Relaxed structures: Pm-3m TmAu(111) on P-3m1 TiTe2(0001)

4 cells of TmAu(111) on 7 of TiTe2(0001), with [01-1] along [5-4-10]; the film is strained by +0.8% and +0.8% in the plane and −0.6% along its normal. The learned potential PET-MAD placed the film on the substrate, for up to three pairs of terminations. DFT then relaxed up to 6 Å on each side of the interface, with the rest of the substrate held and the rest of the film rigid, and the same atoms of each slab alone.

The interface (24 Au, 28 Te, 14 Ti and 24 Tm atoms), relaxed in r2SCAN+rVV10:
90
Lattice="-1.8912 9.8268 0 -7.5647 -6.5512 0 0 0 38.4" pbc="T T F"
Te -7.571 -2.188 7.462
Te -3.789 -2.188 7.462
Te -5.68 1.087 7.462
Te -1.898 1.087 7.462
Te -7.571 4.363 7.462
Te -3.789 4.363 7.462
Te -1.898 7.639 7.462
Ti -5.684 -3.289 9.179
Ti -7.576 -0.014 9.179
Ti -3.793 -0.014 9.179
Ti -5.684 3.262 9.179
Ti -1.902 3.262 9.179
Ti -3.793 6.538 9.179
Ti -1.902 9.813 9.179
Te -7.572 -4.369 10.887
Te -5.681 -1.093 10.887
Te -1.899 -1.093 10.887
Te -7.572 2.182 10.887
Te -3.79 2.182 10.887
Te -5.681 5.458 10.887
Te -1.899 5.458 10.887
Te -7.554 -2.161 14.101
Te -3.802 -2.188 14.097
Te -1.897 1.043 14.113
Te -3.84 4.375 14.118
Te -5.71 1.075 14.166
Te -7.573 4.336 14.159
Te -1.902 7.656 14.161
Ti -1.9 3.269 15.686
Ti -5.636 -3.285 15.796
Ti -3.813 -0.054 15.811
Ti -7.628 -0.047 15.839
Ti -0.018 0.05 15.844
Ti -5.632 3.242 15.838
Ti -3.826 6.605 15.805
Te -7.583 -4.221 17.468
Te -3.662 2.106 17.475
Te -2.035 5.373 17.472
Te -5.7 -1.084 17.592
Te -1.873 -1.095 17.614
Te -7.579 2.176 17.642
Te -5.698 5.432 17.587
Tm -7.904 -0.271 19.647
Tm -5.321 3.11 19.639
Tm -7.591 -6.121 19.657
Tm -3.803 -2.212 19.746
Au -6.548 -2.585 21.042
Au -2.721 0.338 21.037
Au -4.011 5.427 21.041
Au -7.581 2.155 21.185
Tm -1.917 3.254 21.533
Tm -5.575 0.049 22.006
Tm -6.739 4.949 22.028
Tm -2.842 8.038 22.002
Au -4.606 2.769 22.534
Au -7.696 -5.385 22.572
Au -8.527 -0.699 22.559
Au -3.786 -2.188 22.77
Tm -6.735 -2.768 23.872
Tm -2.812 0.553 23.869
Tm -3.764 5.325 23.873
Tm -7.599 2.109 23.969
Au -5.708 -0.086 24.914
Au -1.926 3.205 24.873
Au -6.651 4.831 24.918
Au -2.881 8.088 24.91
Tm -7.598 -5.539 25.76
Tm -3.816 -2.263 25.76
Tm -8.544 -0.626 25.76
Tm -4.762 2.65 25.76
Au -6.653 -2.805 27.052
Au -2.871 0.471 27.052
Au -7.599 2.108 27.052
Au -3.817 5.384 27.052
Tm -5.708 -0.079 27.85
Tm -1.926 3.196 27.85
Tm -6.654 4.834 27.85
Tm -2.872 8.11 27.85
Au -7.599 -5.543 28.786
Au -3.817 -2.267 28.786
Au -8.545 -0.629 28.786
Au -4.763 2.646 28.786
Tm -6.655 -2.808 30.059
Tm -2.872 0.468 30.059
Tm -7.6 2.106 30.059
Tm -3.818 5.381 30.059
Au -5.709 -0.078 30.684
Au -1.927 3.197 30.684
Au -6.655 4.835 30.684
Au -2.873 8.111 30.684

The strained slab of Pm-3m TmAu(111) alone (24 Au and 24 Tm atoms), relaxed in r2SCAN+rVV10:
48
Lattice="-1.8912 9.8268 0 -7.5647 -6.5512 0 0 0 25.6" pbc="T T F"
Tm -7.574 -5.451 7.587
Tm -3.793 -2.175 7.586
Tm -8.52 -0.538 7.586
Tm -4.738 2.738 7.586
Au -6.632 -2.728 8.431
Au -2.849 0.548 8.432
Au -7.577 2.185 8.432
Au -3.795 5.461 8.433
Tm -5.684 0.005 9.495
Tm -1.902 3.28 9.495
Tm -6.63 4.918 9.495
Tm -2.848 8.194 9.494
Au -7.578 -5.46 10.441
Au -3.795 -2.183 10.439
Au -8.523 -0.544 10.439
Au -4.739 2.732 10.438
Tm -6.636 -2.745 11.491
Tm -2.854 0.531 11.492
Tm -7.581 2.168 11.492
Tm -3.799 5.444 11.492
Au -5.696 -0.029 12.483
Au -1.912 3.247 12.481
Au -6.641 4.885 12.482
Au -2.858 8.16 12.48
Tm -7.588 -5.495 13.415
Tm -3.806 -2.22 13.415
Tm -8.534 -0.582 13.415
Tm -4.751 2.693 13.415
Au -6.643 -2.762 14.707
Au -2.861 0.514 14.707
Au -7.589 2.152 14.707
Au -3.806 5.427 14.707
Tm -5.698 -0.036 15.505
Tm -1.916 3.24 15.505
Tm -6.644 4.877 15.505
Tm -2.861 8.153 15.505
Au -7.589 -5.499 16.441
Au -3.807 -2.224 16.441
Au -8.535 -0.586 16.441
Au -4.753 2.69 16.441
Tm -6.644 -2.764 17.715
Tm -2.862 0.511 17.715
Tm -7.59 2.149 17.715
Tm -3.808 5.425 17.715
Au -5.699 -0.035 18.34
Au -1.917 3.241 18.34
Au -6.645 4.878 18.34
Au -2.862 8.154 18.34

The interface (24 Au, 28 Te, 14 Ti and 24 Tm atoms), relaxed in r2SCAN+rVV10:
90
Lattice="-1.8912 9.8268 0 -7.5647 -6.5512 0 0 0 38.4" pbc="T T F"
Te -7.571 -2.188 7.449
Te -3.789 -2.188 7.449
Te -5.68 1.087 7.449
Te -1.898 1.087 7.449
Te -7.571 4.363 7.449
Te -3.789 4.363 7.449
Te -1.898 7.639 7.449
Ti -5.684 -3.289 9.166
Ti -7.576 -0.014 9.166
Ti -3.793 -0.014 9.166
Ti -5.684 3.262 9.166
Ti -1.902 3.262 9.166
Ti -3.793 6.538 9.166
Ti -1.902 9.813 9.166
Te -7.572 -4.369 10.874
Te -5.681 -1.093 10.874
Te -1.899 -1.093 10.874
Te -7.572 2.182 10.874
Te -3.79 2.182 10.874
Te -5.681 5.458 10.874
Te -1.899 5.458 10.874
Te -7.557 -2.188 14.083
Te -3.82 -2.212 14.088
Te -5.715 1.074 14.106
Te -1.885 1.078 14.095
Te -7.6 4.392 14.087
Te -3.812 4.399 14.11
Te -1.915 7.641 14.166
Ti -3.794 -0.041 15.721
Ti -5.726 3.291 15.727
Ti -1.879 3.289 15.712
Ti -7.538 -6.516 15.79
Ti -5.69 -3.278 15.825
Ti -7.574 -0.057 15.792
Ti -3.851 6.577 15.8
Te -3.794 2.178 17.323
Te -1.903 -1.041 17.502
Te -7.542 2.151 17.502
Te -1.945 5.424 17.496
Te -7.6 -4.33 17.553
Te -5.647 -1.097 17.553
Te -5.715 5.424 17.563
Au -7.639 -1.082 19.873
Au -8.503 3.805 19.874
Au -4.722 7.152 19.875
Au -3.816 2.181 20.029
Tm -5.691 -3.249 20.148
Tm -1.898 0.018 20.476
Tm -6.655 1.635 20.481
Tm -2.867 4.923 20.477
Au -4.708 -0.49 21.707
Au -1.053 2.744 21.717
Au -5.654 4.298 21.726
Au -1.927 7.64 21.691
Tm -7.573 -1.112 22.603
Tm -8.524 3.857 22.608
Tm -4.781 7.09 22.608
Tm -3.808 2.179 22.718
Au -5.699 -3.263 23.33
Au -1.878 -0.036 23.513
Au -6.685 1.631 23.516
Au -2.845 4.956 23.511
Tm -4.763 -0.595 24.643
Tm -0.957 2.708 24.648
Tm -5.723 4.364 24.649
Tm -1.924 7.622 24.631
Au -7.603 -1.136 25.505
Au -3.82 2.14 25.505
Au -8.548 3.777 25.505
Au -4.766 7.053 25.505
Tm -5.712 -3.317 26.607
Tm -1.93 -0.042 26.607
Tm -6.658 1.596 26.607
Tm -2.875 4.872 26.607
Au -4.769 -0.591 27.777
Au -0.987 2.685 27.777
Au -5.715 4.323 27.777
Au -1.932 7.598 27.777
Tm -7.608 -1.138 28.691
Tm -3.826 2.137 28.691
Tm -8.554 3.775 28.691
Tm -4.772 7.051 28.691
Au -5.721 -3.322 29.701
Au -1.939 -0.046 29.701
Au -6.667 1.592 29.701
Au -2.884 4.867 29.701
Tm -4.776 -0.593 30.714
Tm -0.994 2.683 30.714
Tm -5.722 4.321 30.714
Tm -1.94 7.596 30.714

The strained slab of Pm-3m TmAu(111) alone (24 Au and 24 Tm atoms), relaxed in r2SCAN+rVV10:
48
Lattice="-1.8912 9.8268 0 -7.5647 -6.5512 0 0 0 25.6" pbc="T T F"
Au -7.597 -1.093 7.55
Au -3.814 2.182 7.55
Au -8.542 3.82 7.55
Au -4.76 7.096 7.55
Tm -5.702 -3.268 8.136
Tm -1.92 0.007 8.137
Tm -6.648 1.645 8.137
Tm -2.866 4.92 8.137
Au -4.755 -0.534 9.284
Au -0.973 2.742 9.283
Au -5.701 4.379 9.283
Au -1.918 7.655 9.282
Tm -7.592 -1.08 10.255
Tm -3.81 2.196 10.255
Tm -8.538 3.834 10.255
Tm -4.755 7.109 10.255
Au -5.701 -3.262 11.114
Au -1.919 0.013 11.115
Au -6.647 1.651 11.116
Au -2.865 4.926 11.118
Tm -4.757 -0.538 12.285
Tm -0.974 2.737 12.285
Tm -5.702 4.375 12.285
Tm -1.92 7.651 12.284
Au -7.598 -1.101 13.141
Au -3.816 2.175 13.141
Au -8.544 3.812 13.141
Au -4.761 7.088 13.141
Tm -5.708 -3.282 14.243
Tm -1.925 -0.007 14.243
Tm -6.653 1.631 14.243
Tm -2.871 4.907 14.243
Au -4.764 -0.556 15.412
Au -0.982 2.72 15.412
Au -5.71 4.358 15.412
Au -1.927 7.633 15.412
Tm -7.604 -1.103 16.326
Tm -3.821 2.172 16.326
Tm -8.549 3.81 16.326
Tm -4.767 7.086 16.326
Au -5.716 -3.287 17.337
Au -1.934 -0.011 17.337
Au -6.662 1.627 17.337
Au -2.879 4.902 17.337
Tm -4.772 -0.558 18.349
Tm -0.989 2.718 18.349
Tm -5.717 4.356 18.349
Tm -1.935 7.631 18.349
